Relaxed point defects in ZnTaO3 (P-1)

Each is one defect in a periodic cell, named by the atoms that it adds and removes. Nearby atoms may have rearranged, and its site needn't be the most stable one. Unless it was free, the lattice is the bulk crystal's, which may come from another functional.

Cu in place of one Zn atom (CuO48Ta16Zn15, charge -1), loosely relaxed in r2SCAN:
80
Lattice="-5.7645 0.0167 -9.1641 -8.0552 -7.7935 -0.0166 -5.5706 3.8548 9.1633" pbc="T T T"
O -11.475 -4.221 -7.866
O -7.42 -0.288 -7.834
Ta -11.69 -4.029 -5.989
Ta -7.898 -3.971 -5.96
Ta -7.659 -0.123 -5.954
Ta -3.856 -0.078 -5.907
O -7.82 -1.975 -5.762
O -11.825 -5.875 -5.738
O -9.784 -3.981 -5.39
O -5.754 -0.095 -5.358
O -11.714 -3.781 -3.804
O -7.68 0.115 -3.779
O -7.875 -3.925 -3.696
O -11.527 -0.05 -3.694
O -3.834 -0.036 -3.664
O -13.679 -5.805 -3.408
O -9.646 -1.892 -3.438
Ta -13.594 -3.806 -3.236
Ta -9.812 -3.744 -3.223
Ta -9.574 0.099 -3.232
Ta -5.772 0.133 -3.187
O -9.957 -5.779 -3.065
O -13.62 -1.911 -3.074
O -5.934 -1.898 -3.06
O -9.595 1.99 -3.069
O -13.349 -4.126 -1.38
O -5.703 -4.143 -1.392
O -17.469 -3.562 -1.362
O -9.344 -0.236 -1.37
O -1.613 -0.203 -1.361
O -10.082 -3.521 -1.344
O -6.003 0.294 -1.296
Zn -16.267 -1.664 -0.152
Zn -12.282 -5.303 -0.093
Zn -8.371 -1.449 -0.086
Zn -10.409 -6.748 0.014
Zn -16.738 -4.725 0.014
Zn -9.05 -4.612 -0.043
Zn -6.773 -3.194 -0.006
Zn -14.378 -3.098 0.004
Zn -3.415 -2.543 0.043
Zn -12.826 -0.913 -0.03
Zn -5.078 -0.918 -0.012
Zn -10.211 0.929 -0.001
Zn -11.825 2.642 -0.046
Zn -11.164 -2.522 0.057
Zn -7.032 1.383 0.094
Cu -7.58 -6.297 0.503
O -13.375 -4.228 1.297
O -9.372 -0.329 1.293
O -17.739 -3.681 1.389
O -10.125 -3.611 1.363
O -13.706 0.201 1.351
O -6.022 0.193 1.357
O -9.794 -5.892 3.029
O -13.456 -2.013 3.045
O -5.762 -2.003 3.051
O -9.412 1.885 3.055
Ta -13.596 -4.053 3.187
Ta -9.814 -3.997 3.192
Ta -9.582 -0.154 3.188
Ta -5.781 -0.11 3.22
O -9.712 -1.996 3.41
O -5.709 1.886 3.398
O -7.854 -3.864 3.647
O -11.698 -4.026 3.748
O -15.53 -3.876 3.683
O -11.515 0.034 3.654
O -3.83 0.046 3.685
O -7.671 -0.117 3.774
O -9.771 -3.964 5.425
O -13.612 -3.815 5.373
O -9.601 0.089 5.362
O -11.566 -1.919 5.679
O -7.539 1.969 5.764
Ta -15.493 -3.824 5.944
Ta -11.494 0.053 5.925
Ta -7.696 0.116 5.949
Ta -11.691 -3.772 5.952
O -7.919 0.268 7.835

Cu in place of one Zn atom (CuO48Ta16Zn15, atomic moments summing to 0.7 μB), loosely relaxed in r2SCAN:
80
Lattice="-5.7645 0.0167 -9.1641 -8.0552 -7.7935 -0.0166 -5.5706 3.8548 9.1633" pbc="T T T"
O -7.44 -0.288 -7.839
Ta -7.924 -4.004 -5.982
Ta -11.738 -4.035 -5.93
Ta -7.657 -0.152 -5.944
Ta -3.86 -0.121 -5.874
O -7.811 -1.989 -5.768
O -11.828 -5.884 -5.716
O -9.801 -3.993 -5.408
O -13.638 -3.831 -5.429
O -5.757 -0.114 -5.338
O -11.716 -3.753 -3.783
O -7.688 0.136 -3.774
O -15.547 -3.957 -3.723
O -7.885 -3.93 -3.729
O -11.534 -0.056 -3.706
O -3.84 -0.034 -3.645
O -13.685 -5.786 -3.407
O -9.651 -1.883 -3.428
Ta -9.925 -7.651 -3.208
Ta -13.599 -3.775 -3.212
Ta -9.802 -3.722 -3.221
Ta -9.582 0.128 -3.234
Ta -5.777 0.176 -3.175
O -9.972 -5.766 -3.059
O -13.657 -1.896 -3.04
O -5.958 -1.888 -3.045
O -9.629 2.009 -3.034
O -5.71 -4.156 -1.442
O -13.292 -4.13 -1.369
O -17.379 -3.5 -1.361
O -9.362 -0.226 -1.378
O -9.994 -3.545 -1.322
O -1.598 -0.171 -1.343
O -5.992 0.335 -1.284
Zn -16.222 -1.89 -0.72
Zn -12.282 -5.26 -0.078
Zn -6.662 -3.066 -0.091
Zn -8.317 -1.396 -0.143
Zn -10.578 -6.876 0.024
Zn -16.809 -4.75 0.045
Zn -9.089 -4.684 0.003
Zn -14.33 -3.08 0.022
Zn -3.461 -2.584 0.021
Zn -12.79 -0.889 -0.049
Zn -5.153 -0.944 -0.014
Zn -10.224 0.911 0.01
Zn -11.851 2.617 -0.023
Zn -11.083 -2.478 0.078
Zn -7.039 1.41 0.129
Cu -7.185 -5.864 0.882
O -6.15 -4.287 1.341
O -13.396 -4.242 1.303
O -9.372 -0.358 1.284
O -13.74 0.185 1.337
O -17.77 -3.699 1.425
O -10.109 -3.648 1.372
O -6.001 0.214 1.367
O -9.747 -5.9 3.015
O -13.446 -2.03 3.032
O -5.731 -2.02 3.016
O -9.401 1.864 3.059
Ta -13.615 -4.079 3.202
Ta -9.821 -4.024 3.219
Ta -9.581 -0.187 3.175
Ta -5.778 -0.136 3.22
O -9.724 -2.017 3.409
O -5.708 1.874 3.412
O -11.519 0.025 3.65
O -15.534 -3.877 3.698
O -3.823 0.049 3.693
O -11.702 -4.053 3.763
O -7.669 -0.146 3.766
O -9.601 0.107 5.343
O -13.621 -3.798 5.374
O -11.566 -1.917 5.678
O -7.54 1.987 5.765
Ta -11.695 -3.759 5.93
Ta -11.507 0.1 5.857
Ta -7.698 0.146 5.939
O -7.909 0.29 7.829

Cu in place of one Zn atom (CuO48Ta16Zn15, charge +1), loosely relaxed in r2SCAN:
80
Lattice="-5.7645 0.0167 -9.1641 -8.0552 -7.7935 -0.0166 -5.5706 3.8548 9.1633" pbc="T T T"
O -11.719 -5.805 -6.101
O -7.7 -1.895 -6.118
Ta -11.869 -7.719 -5.973
Ta -11.733 -3.82 -6.016
Ta -7.822 -3.834 -6.017
Ta -7.696 0.089 -5.816
O -9.77 -3.808 -5.529
O -13.615 -3.965 -5.435
O -5.748 0.11 -5.403
O -9.609 -0.058 -5.283
O -11.698 -4.012 -3.764
O -7.866 -3.715 -3.83
O -3.824 0.222 -3.739
O -7.684 -0.121 -3.601
O -9.695 -5.835 -3.45
O -13.418 -1.916 -3.456
Ta -9.759 -3.943 -3.313
O -5.75 -1.913 -3.331
Ta -13.594 -3.791 -3.235
Ta -5.986 -3.824 -3.197
Ta -5.672 -0.025 -3.183
Ta -9.665 -0.057 -3.146
O -9.248 1.961 -3.142
O -14.062 -5.833 -3.02
O -9.815 -1.95 -3.017
Zn -7.677 2.027 -1.872
O -9.989 -7.407 -1.365
O -9.571 -4.201 -1.428
O -16.786 -3.965 -1.398
O -13.65 -3.665 -1.403
O -6.298 -3.673 -1.34
O -13.262 -0.265 -1.343
O -5.37 -0.171 -1.318
O -9.879 0.246 -1.272
Zn -8.727 -5.927 -0.969
Cu -18.357 -3.62 -0.159
Zn -10.452 -3.082 -0.064
Zn -12.257 -1.469 -0.052
Zn -6.659 -5.147 0.015
Zn -7.195 -2.442 -0.029
Zn -14.024 0.977 -0.013
Zn -6.28 1.026 -0.019
Zn -12.738 -4.427 0.079
Zn -4.232 -1.116 0.075
Zn -9.003 -0.94 0.075
Zn -1.212 -0.757 0.13
Zn -10.667 1.57 0.061
Zn -15.562 -4.591 0.318
Zn -11.081 -5.795 0.962
O -6.275 -3.731 1.282
O -13.163 -0.246 1.284
O -5.489 -0.144 1.338
O -17.144 -4.15 1.357
O -9.753 -4.245 1.385
O -14.114 -3.753 1.388
O -9.767 0.331 1.364
O -2.203 0.318 1.457
O -9.617 -1.922 3.032
O -5.547 1.951 3.129
Ta -13.665 -3.834 3.224
Ta -9.754 -3.829 3.222
Ta -5.731 0.037 3.227
Ta -9.611 0.095 3.23
O -13.523 -1.945 3.349
O -5.882 -1.934 3.32
O -9.974 -5.831 3.471
O -9.561 1.976 3.471
O -7.663 0.087 3.714
O -15.541 -3.989 3.803
O -11.7 -3.831 3.766
O -11.502 -0.055 3.779
O -9.753 -3.711 5.372
O -5.768 0.138 5.43
O -13.6 -4.062 5.485
O -9.61 -0.103 5.503
Ta -15.537 -3.943 5.941
Ta -11.654 -3.829 5.937
Ta -7.682 -0.024 5.968
O -11.782 -1.928 6.067
O -7.722 1.952 6.14

Cu in place of one Zn atom (CuO48Ta16Zn15, charge -3), loosely relaxed in r2SCAN:
80
Lattice="-5.7645 0.0167 -9.1641 -8.0552 -7.7935 -0.0166 -5.5706 3.8548 9.1633" pbc="T T T"
O -11.741 -5.856 -6.091
O -7.71 -1.949 -6.093
Ta -11.75 -3.906 -5.983
Ta -7.853 -3.928 -5.99
Ta -7.706 0.013 -5.95
O -9.796 -3.823 -5.524
O -5.761 0.041 -5.519
O -13.635 -3.955 -5.402
O -9.583 -0.105 -5.341
O -7.88 -3.815 -3.816
O -3.83 0.075 -3.818
O -11.716 -3.924 -3.682
O -7.67 -0.047 -3.633
O -9.858 -5.825 -3.469
O -13.499 -1.942 -3.371
O -9.491 1.947 -3.443
O -5.823 -1.931 -3.325
Ta -9.996 -7.713 -3.213
O -13.782 -5.823 -3.218
Ta -13.677 -3.856 -3.224
Ta -9.767 -3.886 -3.22
Ta -5.693 0.035 -3.217
Ta -9.609 0.057 -3.175
O -9.746 -1.939 -3.045
O -17.1 -4.217 -1.396
O -9.502 -4.206 -1.397
O -14.032 -3.76 -1.374
O -13.166 -0.226 -1.351
O -5.304 -0.061 -1.394
O -6.297 -3.707 -1.338
O -9.887 0.324 -1.324
O -2.208 0.313 -1.338
Zn -8.479 -5.42 -0.053
Zn -8.029 2.355 -0.056
Zn -11.366 -6.353 0.019
Zn -5.629 -5.075 -0.012
Zn -12.615 -4.346 -0.03
Cu -18.281 -3.307 0.005
Zn -10.319 -2.96 -0.034
Zn -15.056 -2.598 0
Zn -7.005 -2.327 -0.003
Zn -12.343 -1.597 -0.03
Zn -4.487 -1.398 -0.001
Zn -9.036 -0.98 0.011
Zn -1.072 -0.626 0.01
Zn -6.744 0.354 -0.005
Zn -13.941 1.038 -0.004
Zn -10.865 1.441 0.045
O -17.076 -4.281 1.314
O -9.518 -4.251 1.312
O -6.274 -3.735 1.337
O -13.147 -0.263 1.304
O -14 -3.793 1.352
O -5.294 -0.086 1.374
O -9.891 0.268 1.371
O -2.226 0.263 1.377
O -9.637 -1.978 3.037
Ta -9.379 3.804 3.149
Ta -9.777 -3.965 3.153
Ta -13.668 -3.939 3.189
Ta -9.627 -0.022 3.213
Ta -5.705 -0.049 3.209
O -5.603 1.919 3.203
O -13.58 -1.98 3.343
O -5.91 -1.967 3.304
O -9.924 -5.871 3.425
O -9.564 1.906 3.434
O -11.713 -3.862 3.616
O -7.675 0.027 3.664
O -15.548 -4.007 3.77
O -11.521 -0.105 3.788
O -9.804 -3.828 5.337
O -5.758 0.024 5.389
O -13.628 -3.959 5.494
O -9.6 -0.079 5.491
Ta -11.671 -3.922 5.965
Ta -11.552 0.011 5.968
Ta -7.647 -0.011 5.958
O -11.667 -1.97 6.056
O -7.635 1.933 6.081

One interstitial He atom (HeO30Ta10Zn10), relaxed in r2SCAN with the lattice free:
51
Lattice="3.4773 -7.696 -0.0648 7.8288 3.8366 0.2929 1.2909 -19.0797 8.8294" pbc="T T T"
Zn 5.16 1.428 0.247
Zn 7.319 3.314 0.275
Zn 10.077 -1.505 0.38
Zn 8.512 1.204 0.373
Zn 6.57 -5.523 1.16
O 5.724 -7.378 1.328
O 1.706 -3.9 1.317
O 6.234 0.143 1.436
O 5.331 -3.936 1.488
O 9.463 -3.462 1.519
O 5.492 -9.522 3.038
Ta 5.33 -11.47 3.13
O 9.321 -9.533 3.147
Ta 1.668 -7.561 3.111
Ta 5.542 -7.624 3.208
Ta 9.423 -7.595 3.247
O 5.366 -13.354 3.27
Ta 9.079 -11.417 3.305
O 5.827 -5.665 3.298
O 9.437 -5.656 3.284
O 3.445 -11.468 3.62
O 3.622 -7.592 3.625
O 7.497 -7.684 3.747
O 7.217 -11.423 3.799
O 11.074 -11.373 3.825
O 1.514 -11.494 5.188
O 8.974 -15.375 5.314
O 5.127 -15.324 5.285
O 5.293 -11.487 5.385
O 9.077 -11.42 5.474
O 6.95 -17.266 5.594
Ta 3.164 -15.327 5.718
Ta 7.043 -15.359 5.824
O 10.853 -13.412 5.793
Ta 10.916 -15.351 5.861
O 3.288 -13.407 5.924
O 7.189 -13.427 5.916
Ta 3.389 -11.465 5.872
Ta 7.134 -11.504 6.048
O 7.274 -9.563 6.104
He 4.963 -17.197 7.058
O 3.236 -18.955 7.457
O 2.929 -15.601 7.582
O 6.919 -19.01 7.686
O 7.04 -15.558 7.704
O 10.325 -19.29 7.846
Zn 2.148 -17.401 8.049
Zn 4.18 -20.082 8.842
Zn 5.718 -21.962 8.884
Zn 7.944 -20.36 8.886
Zn 9.146 -22.463 8.953

One Zn vacancy (O48Ta16Zn15), relaxed in r2SCAN:
79
Lattice="-5.7645 0.0167 -9.1641 -8.0552 -7.7935 -0.0166 0.1939 3.8381 18.3275" pbc="T T T"
O -7.765 -1.98 -5.754
O -11.793 -5.895 -5.662
O -9.75 -4.039 -5.418
O -5.678 -0.133 -5.385
O -7.833 -3.952 -3.763
O -3.768 -0.062 -3.659
Ta -9.746 -3.702 -3.278
Ta -5.916 -3.734 -3.218
Ta -5.657 0.21 -3.218
O -9.967 -5.757 -3.05
O -5.955 -1.86 -2.96
O -5.775 -4.225 -1.411
O -9.676 -3.516 -1.374
O -1.62 -0.16 -1.353
O -5.546 0.497 -1.305
Zn -8.467 -1.874 -0.769
Zn -12.834 -5.661 -0.418
Zn -10.544 -4.66 -0.134
Zn -6.579 -3.067 0.003
Zn -5.262 -0.949 -0.015
Zn -2.676 0.734 0.021
Zn -3.471 -2.528 0.093
O -5.868 -4.32 1.293
O -1.698 -0.307 1.314
O -10.131 -3.585 1.399
O -6.047 0.202 1.423
O -9.714 -5.899 2.976
O -5.673 -2.032 3.042
Ta -9.763 -4.057 3.23
Ta -5.912 -4.119 3.158
Ta -1.826 -0.187 3.226
Ta -5.743 -0.192 3.295
O -9.707 -2.013 3.429
O -5.678 1.853 3.452
O -11.671 -4.077 3.736
O -7.809 -3.838 3.657
O -3.771 0.053 3.701
O -7.643 -0.162 3.799
O -9.735 -3.974 5.368
O -5.905 -3.75 5.385
O -1.843 0.142 5.388
O -5.721 -0.087 5.46
O -7.851 -5.789 5.679
O -3.783 -1.899 5.7
Ta -11.645 -3.695 5.911
Ta -7.797 -3.741 5.889
Ta -3.755 0.16 5.895
Ta -7.668 0.181 5.965
O -7.844 -1.889 6.101
O -3.8 2.001 6.129
O -7.687 -4.139 7.734
O -3.613 -0.292 7.743
O -11.534 -3.497 7.769
O -7.91 0.325 7.843
Zn -10.63 -1.854 8.955
Zn -7.184 -0.943 9.129
Zn -4.443 0.863 9.135
Zn -6.084 2.606 9.076
Zn -3.167 2.964 9.122
Zn -8.564 -3.056 9.214
Zn -1.634 1.363 9.919
Zn -5.284 -1.94 10.087
O -7.797 -4.412 10.439
O -3.956 -0.422 10.526
O -8.008 0.246 10.546
O -11.695 -3.648 10.573
O -7.56 -2.05 12.121
O -3.506 1.834 12.171
Ta -7.807 -4.15 12.32
Ta -7.678 -0.185 12.35
Ta -3.825 -0.19 12.419
Ta -3.576 3.733 12.361
O -9.695 -3.865 12.873
O -5.724 0.056 12.86
O -7.8 -3.787 14.551
O -3.816 0.139 14.564
O -5.733 -1.909 14.791
O -1.685 1.976 14.929
Ta -9.681 -3.78 15.088

Hf in place of one Ta atom (HfO48Ta15Zn16, charge +1), loosely relaxed in r2SCAN:
80
Lattice="-5.7645 0.0167 -9.1641 -8.0552 -7.7935 -0.0166 -5.5706 3.8548 9.1633" pbc="T T T"
O -7.453 -0.383 -7.833
Hf -11.772 -4.009 -6.021
Ta -7.973 -4.009 -5.951
Ta -7.604 -0.182 -5.941
Ta -3.802 -0.018 -5.932
O -11.85 -5.958 -5.702
O -7.834 -2.012 -5.714
O -9.798 -4.024 -5.351
O -5.696 -0.221 -5.397
O -9.552 0.064 -5.432
O -11.778 -3.644 -3.768
O -7.631 0.171 -3.777
O -7.892 -3.954 -3.685
O -11.504 -0.112 -3.674
O -3.803 -0.093 -3.639
O -13.644 -5.784 -3.49
Ta -5.964 -3.706 -3.351
O -9.609 -1.881 -3.382
Ta -13.651 -3.835 -3.258
Ta -9.917 -7.603 -3.196
Ta -9.86 -3.692 -3.22
Ta -9.5 0.155 -3.221
Ta -5.698 0.163 -3.191
O -10.035 -5.756 -2.997
O -6.005 -1.845 -3.031
O -9.636 2.012 -2.979
O -13.91 -1.906 -2.884
O -5.501 -4.089 -1.53
O -13.551 -4.206 -1.387
O -17.391 -3.472 -1.352
Zn -15.178 -1.352 -1.392
O -9.232 -0.256 -1.381
O -10.169 -3.584 -1.319
O -1.649 -0.226 -1.33
O -5.701 0.437 -1.315
Zn -13.141 -5.781 -0.195
Zn -8.027 -1.271 -0.185
Zn -8.93 2.852 -0.183
Zn -10.699 -5.017 -0.095
Zn -6.446 -3.082 -0.1
Zn -11.896 2.536 -0.063
Zn -12.555 -0.588 0.027
Zn -2.955 0.396 0.037
Zn -10.269 0.763 -0.012
Zn -14.348 -3.072 0.058
Zn -3.444 -2.434 0.146
Zn -10.888 -2.286 0.087
Zn -5.336 -0.908 0.092
Zn -16.771 -2.165 0.332
O -6.042 -4.415 1.188
O -13.643 -4.34 1.315
O -10.195 -3.743 1.315
O -9.156 -0.369 1.303
Zn -7.827 1.41 1.283
O -17.43 -3.684 1.362
O -13.788 0.22 1.358
O -6.108 0.367 1.441
O -5.65 -1.96 2.853
O -9.139 1.822 2.885
O -9.771 -5.949 3
O -13.425 -2.035 2.993
Ta -13.616 -4.082 3.213
Ta -9.841 -4.077 3.169
Ta -9.582 -0.207 3.22
O -9.798 -2.026 3.319
Ta -5.721 -0.144 3.289
O -5.713 1.872 3.494
O -11.511 0.07 3.645
O -7.95 -3.827 3.703
O -11.723 -4.067 3.763
O -15.5 -3.87 3.785
O -7.637 -0.26 3.842
O -9.586 0.187 5.287
O -9.821 -4.018 5.394
O -13.61 -3.743 5.42
O -11.501 -1.882 5.669
O -7.468 1.965 5.805
Ta -11.693 -3.709 5.937
Ta -7.659 0.175 5.896
O -8.071 0.242 7.838

Hf in place of one Ta atom (HfO48Ta15Zn16, charge -1), loosely relaxed in r2SCAN:
80
Lattice="-5.7645 0.0167 -9.1641 -8.0552 -7.7935 -0.0166 -5.5706 3.8548 9.1633" pbc="T T T"
O -11.753 -5.96 -6.227
O -7.692 -1.965 -6.129
Hf -11.729 -3.946 -5.966
Ta -7.703 -0.015 -5.953
O -5.763 0.041 -5.477
O -9.73 -3.825 -5.433
O -9.584 -0.089 -5.366
O -13.665 -4.027 -5.348
O -7.841 -3.802 -3.79
O -3.837 0.085 -3.81
O -7.674 -0.058 -3.672
O -11.702 -3.952 -3.632
O -9.837 -5.826 -3.404
O -13.486 -1.941 -3.408
O -5.793 -1.926 -3.414
O -9.462 1.959 -3.398
Ta -9.995 -7.696 -3.224
Ta -13.641 -3.822 -3.226
Ta -9.746 -3.837 -3.248
Ta -5.949 -3.802 -3.21
Ta -5.721 0.039 -3.228
Ta -9.614 0.091 -3.205
O -13.787 -5.837 -3.061
O -9.757 -1.925 -3.051
O -17.184 -4.165 -1.379
O -9.445 -4.14 -1.376
O -13.147 -0.274 -1.363
O -5.451 -0.262 -1.367
O -13.925 -3.628 -1.333
O -6.2 -3.603 -1.345
O -9.879 0.291 -1.32
O -2.191 0.285 -1.319
Zn -8.429 -5.275 -0.054
Zn -8.119 2.444 -0.089
Zn -11.247 -6.386 0.023
Zn -12.901 -4.719 -0.03
Zn -5.275 -4.741 0.017
Zn -18.154 -3.103 -0.005
Zn -10.482 -3.106 -0.035
Zn -14.96 -2.537 0.009
Zn -7.238 -2.493 0.023
Zn -12.146 -1.445 -0.035
Zn -4.444 -1.417 -0.032
Zn -1.237 -0.859 -0.012
Zn -8.883 -0.837 -0.03
Zn -14.126 0.8 -0.007
Zn -6.449 0.805 -0.021
Zn -10.911 1.368 0.06
O -17.221 -4.311 1.271
O -9.513 -4.215 1.298
O -13.913 -3.675 1.326
O -6.256 -3.626 1.267
O -13.158 -0.327 1.303
O -5.434 -0.263 1.291
O -9.89 0.191 1.335
O -2.197 0.227 1.343
O -9.616 -2.01 3.04
O -5.568 1.927 3.044
Ta -13.652 -3.955 3.194
Ta -9.75 -3.978 3.187
Ta -13.405 -0.101 3.198
Ta -5.719 -0.106 3.186
Ta -9.616 -0.044 3.208
Ta -9.386 3.8 3.172
O -9.946 -5.892 3.371
O -13.575 -1.997 3.375
O -5.874 -1.936 3.369
O -9.58 1.866 3.39
O -11.703 -3.862 3.683
O -7.667 0.042 3.677
O -15.543 -4.046 3.769
O -11.501 -0.143 3.785
O -9.799 -3.836 5.373
O -5.75 0.075 5.367
O -13.631 -3.986 5.464
O -9.582 -0.096 5.472
Ta -11.676 -3.872 5.922
Ta -7.633 0.013 5.937
O -11.682 -1.962 6.104
O -7.656 1.93 6.118

One interstitial H atom (HO24Ta8Zn8, net moment 0.5 μB), relaxed in r2SCAN with the lattice free:
41
Lattice="-0.2747 -7.7996 0.0029 -7.5586 3.9857 0.006 5.6451 -3.921 -9.187" pbc="T T T"
Zn 0.925 -9.127 -9.177
Zn 4.834 -5.029 -9.184
Zn 0.818 -4.689 -9.175
Zn -0.647 -6.679 -9.055
Zn 2.396 -6.431 -9.084
H -2.102 -5.774 -9.103
Zn 2.791 -3.053 -9.089
Zn -1.237 -2.727 -9.079
O -0.047 -8.038 -7.774
O 3.331 -7.623 -7.788
O 3.841 -4.057 -7.765
O -0.265 -3.781 -7.758
O -0.192 -5.901 -6.013
O -4.083 -5.802 -5.994
Ta -0.246 -7.957 -5.874
Ta -0.163 -4.041 -5.892
Ta -4.014 -3.939 -5.91
Ta -3.823 -0.065 -5.87
O -3.855 -1.913 -5.77
O -0.076 -1.992 -5.749
O 1.788 -3.959 -5.407
O -2.079 -3.926 -5.401
O -1.893 0.091 -5.377
O 1.656 -7.791 -5.34
O -0.246 -7.707 -3.674
O -0.157 -3.924 -3.698
O -3.98 -3.841 -3.732
O -3.839 0.126 -3.668
O 1.804 -1.919 -3.304
O -1.978 -1.841 -3.324
Ta 1.69 -7.693 -3.163
Ta 1.774 -3.767 -3.206
Ta -2.077 -3.676 -3.198
Ta -1.887 0.208 -3.185
O -2.136 -5.732 -3.064
O -5.803 -1.845 -3.072
O -5.655 -4.008 -1.284
O -2.269 -3.601 -1.298
O -1.776 -0.046 -1.317
O -5.887 0.224 -1.311
Zn -1.65 -4.947 -0.012

One interstitial H atom (HO48Ta16Zn16, charge +1), loosely relaxed in r2SCAN:
81
Lattice="-5.7645 0.0167 -9.1641 -8.0552 -7.7935 -0.0166 -5.5706 3.8548 9.1633" pbc="T T T"
O -7.397 -0.302 -7.855
O -11.452 -4.258 -7.812
Ta -7.893 -3.854 -5.961
Ta -11.676 -3.804 -5.98
Ta -7.649 -0.048 -5.983
O -7.864 -1.951 -5.755
O -12.035 -5.843 -5.594
O -9.792 -4.008 -5.392
O -5.756 -0.133 -5.392
H -12.64 -5.833 -4.758
O -11.711 -3.776 -3.816
O -7.674 0.108 -3.805
O -15.547 -3.999 -3.676
O -7.869 -3.958 -3.681
O -11.515 -0.066 -3.694
O -3.831 -0.097 -3.717
O -13.552 -5.845 -3.543
O -9.631 -1.943 -3.426
Ta -13.612 -3.868 -3.218
Ta -9.812 -3.852 -3.204
Ta -9.568 -0.023 -3.224
Ta -5.783 0.001 -3.21
O -9.975 -5.83 -3.067
O -13.601 -1.948 -3.048
O -5.914 -1.934 -3.048
O -9.587 1.949 -3.046
O -13.38 -4.217 -1.375
O -9.296 -0.278 -1.362
O -1.641 -0.268 -1.367
O -5.656 -4.168 -1.348
O -10.061 -3.603 -1.329
O -6.013 0.328 -1.35
Zn -11.93 2.459 -0.056
Zn -7.426 -6.374 0.022
Zn -12.313 -5.331 -0.049
Zn -16.777 -4.738 -0.022
Zn -9.102 -4.744 -0.012
Zn -14.303 -3.095 -0.02
Zn -6.615 -3.089 0.005
Zn -11.097 -2.507 0.029
Zn -3.405 -2.481 0.011
Zn -15.961 -1.448 -0.036
Zn -8.279 -1.433 -0.041
Zn -12.779 -0.88 -0.01
Zn -5.086 -0.846 -0.012
Zn -10.241 0.832 -0.015
Zn -2.594 0.822 -0.012
Zn -7.06 1.407 0.01
O -13.327 -4.216 1.304
O -10.055 -3.653 1.348
O -9.333 -0.348 1.31
O -13.719 0.241 1.337
O -6.028 0.269 1.332
O -17.676 -3.602 1.358
O -9.785 -5.886 3.024
O -13.447 -1.978 3.019
O -5.775 -1.957 3.009
O -9.426 1.881 3.013
Ta -9.807 -3.959 3.2
Ta -13.588 -3.898 3.166
Ta -9.579 -0.155 3.192
Ta -5.783 0.083 3.208
Ta -9.416 3.749 3.2
O -9.777 -2.003 3.418
O -5.758 1.947 3.406
O -15.549 -3.818 3.619
O -7.869 -3.808 3.664
O -11.52 0.04 3.665
O -3.835 0.063 3.658
O -11.699 -4.031 3.78
O -7.674 -0.131 3.773
O -13.632 -3.823 5.338
O -9.599 0.056 5.363
O -11.543 -1.981 5.744
O -7.518 1.928 5.728
Ta -15.516 -3.92 5.924
Ta -11.486 -0.075 5.945
Ta -11.733 -3.909 5.957
Ta -7.695 0.044 5.954
O -11.99 -3.631 7.831
O -7.933 0.274 7.832

One interstitial H atom (HO48Ta16Zn16, charge -1), loosely relaxed in r2SCAN:
81
Lattice="-5.7645 0.0167 -9.1641 -8.0552 -7.7935 -0.0166 -5.5706 3.8548 9.1633" pbc="T T T"
O -11.735 -5.877 -6.136
O -7.689 -1.986 -6.098
Ta -11.754 -3.978 -5.97
Ta -7.688 -0.077 -5.928
O -9.8 -3.838 -5.505
O -5.746 0.04 -5.476
O -13.643 -3.999 -5.409
O -9.571 -0.125 -5.333
O -7.883 -3.805 -3.801
O -3.823 0.091 -3.808
O -11.723 -3.936 -3.721
O -7.664 -0.063 -3.627
O -9.854 -5.821 -3.47
O -13.497 -1.927 -3.42
O -5.809 -1.911 -3.366
O -9.475 1.96 -3.383
Ta -9.984 -7.663 -3.213
Ta -13.67 -3.784 -3.233
Ta -9.78 -3.833 -3.232
Ta -5.981 -3.771 -3.218
Ta -9.6 0.099 -3.18
Ta -5.69 0.097 -3.211
O -13.792 -5.8 -3.138
O -9.758 -1.936 -3.032
O -17.19 -4.152 -1.378
O -9.59 -4.223 -1.403
O -13.96 -3.651 -1.35
O -13.233 -0.253 -1.379
O -5.292 -0.113 -1.388
O -6.241 -3.618 -1.329
O -9.863 0.252 -1.298
O -2.124 0.309 -1.308
Zn -8.52 -5.299 -0.091
Zn -12.322 -1.53 -0.08
Zn -8.048 2.419 -0.074
Zn -5.358 -4.826 -0.033
Zn -12.896 -4.73 -0.038
Zn -18.194 -3.112 -0.011
Zn -10.544 -3.054 -0.02
Zn -15.031 -2.608 0.025
H -8.962 -2.389 0.04
Zn -6.944 -2.287 0.047
Zn -4.392 -1.314 -0.036
Zn -8.797 -0.778 0.019
Zn -1.185 -0.848 -0.004
Zn -6.658 0.46 0.018
Zn -14.128 0.863 -0.013
Zn -11.267 -6.387 0.096
Zn -10.897 1.327 0.068
O -9.641 -4.338 1.306
O -17.207 -4.236 1.286
O -13.972 -3.73 1.34
O -6.255 -3.698 1.331
O -13.252 -0.327 1.296
O -5.242 -0.134 1.367
O -9.9 0.167 1.366
O -2.137 0.223 1.379
O -9.613 -2.034 3.024
O -5.589 1.9 3.141
Ta -9.791 -4.066 3.168
Ta -13.667 -3.997 3.192
Ta -13.436 -0.152 3.187
Ta -9.622 -0.133 3.22
Ta -5.692 -0.12 3.211
Ta -9.382 3.722 3.187
O -5.907 -1.989 3.307
O -13.577 -2.015 3.381
O -9.553 1.867 3.381
O -9.929 -5.923 3.454
O -11.712 -3.878 3.657
O -7.668 0.018 3.66
O -15.546 -4.033 3.761
O -11.523 -0.14 3.777
O -9.803 -3.823 5.354
O -5.751 0.044 5.382
O -13.627 -3.975 5.47
O -9.606 -0.089 5.453
Ta -11.68 -3.855 5.936
Ta -7.65 0.047 5.921
O -11.689 -1.951 6.1
O -7.656 1.943 6.088
